Relaxed structures from a DFT study of the aqueous cleavage of the Ge-Ge bond of GeH2(GeH3)-GeH3 (a cluster model of germanium) by F⁻; 3 further explicit waters

They can include metastable forms and fragments. Learned potentials proposed many of the starting structures.

The reactants' complex (1 F, 3 Ge, 14 H and 3 O atoms, charge -1, singlet), relaxed in B3LYP-D4 in a continuum of water:
21
pbc="F F F"
Ge -1.82 0.386 -1.81
Ge -1.695 -0.005 0.59
Ge -0.791 -2.207 1.105
F 2.52 0.917 0.148
O 0.919 2.818 -0.602
O 2.212 -0.887 -1.683
O 1.834 0.158 2.527
H -2.236 1.839 -2.124
H -2.864 -0.56 -2.442
H -0.466 0.121 -2.5
H -3.12 0.104 1.181
H -0.845 1.094 1.266
H -0.681 -2.42 2.63
H 0.605 -2.395 0.484
H -1.724 -3.298 0.536
H 0.057 2.574 -0.236
H 1.53 2.086 -0.306
H 2.327 -0.194 -0.972
H 1.281 -0.813 -1.94
H 2.09 0.448 1.606
H 0.869 0.234 2.543

The products' complex (1 F, 3 Ge, 14 H and 3 O atoms, charge -1, singlet), relaxed in B3LYP-D4 in a continuum of water:
21
pbc="F F F"
Ge -0.744 0.138 -1.507
Ge -0.955 0.979 0.764
Ge 2.209 -1.91 0.478
F -2.729 -0.303 0.775
O 0.425 3.774 -1.365
O -1.972 -2.761 1.098
O 0.565 2.195 0.81
H -1.995 0.508 -2.335
H -0.616 -1.4 -1.524
H 0.488 0.719 -2.239
H -0.516 0.103 1.949
H -1.955 2.109 1.055
H 3.57 -2.259 1.109
H 1.083 -2.342 1.432
H 2.062 -2.65 -0.862
H 0.496 3.188 -0.56
H 0.331 3.151 -2.101
H -2.261 -1.813 0.971
H -1.004 -2.722 1.068
H 2.128 -0.393 0.241
H 1.389 1.689 0.742

An intermediate (1 F, 3 Ge, 14 H and 3 O atoms, charge -1, singlet), relaxed in B3LYP-D4 in a continuum of water:
21
pbc="F F F"
Ge -1.69 1.142 0.554
Ge -1.335 -1.225 0.121
Ge 1.233 -0.649 2.654
F -2.28 -1.438 -1.491
O 2.761 -0.168 -0.355
O 1.097 1.325 -1.956
O -0.839 -0.043 -3.426
H -2.382 1.785 -0.663
H -0.341 1.838 0.804
H -2.585 1.301 1.797
H 0.033 -1.71 -0.373
H -2.107 -2.252 0.963
H -0.222 -1.064 2.052
H 1.227 -1.863 3.701
H 0.587 0.398 3.679
H 0.68 1.98 -1.377
H 3.621 0.267 -0.237
H 2.412 -0.281 0.568
H 1.677 0.795 -1.356
H -0.166 0.412 -2.87
H -1.382 -0.549 -2.791

A reactant or product on its own (3 Ge and 8 H atoms, singlet), relaxed in B3LYP-D4 in a continuum of water:
11
pbc="F F F"
Ge 0.078 -1.775 1.013
Ge -0.942 0.286 0.205
Ge 0.616 1.564 -1.163
H 1.325 -1.458 1.865
H -0.905 -2.591 1.881
H 0.518 -2.656 -0.175
H -2.202 -0.053 -0.624
H -1.4 1.145 1.406
H -0.028 2.865 -1.689
H 1.074 0.728 -2.376
H 1.867 1.945 -0.344

A reactant or product on its own (1 F, 2 Ge and 5 H atoms, singlet), relaxed in B3LYP-D4 in a continuum of water:
8
pbc="F F F"
F -2.134 0.991 0.185
Ge -0.422 1.012 -0.432
Ge 0.6 -1.042 0.387
H 0.129 2.326 0.151
H -0.617 1.112 -1.956
H 2.052 -1.108 -0.118
H -0.192 -2.25 -0.141
H 0.583 -1.04 1.926
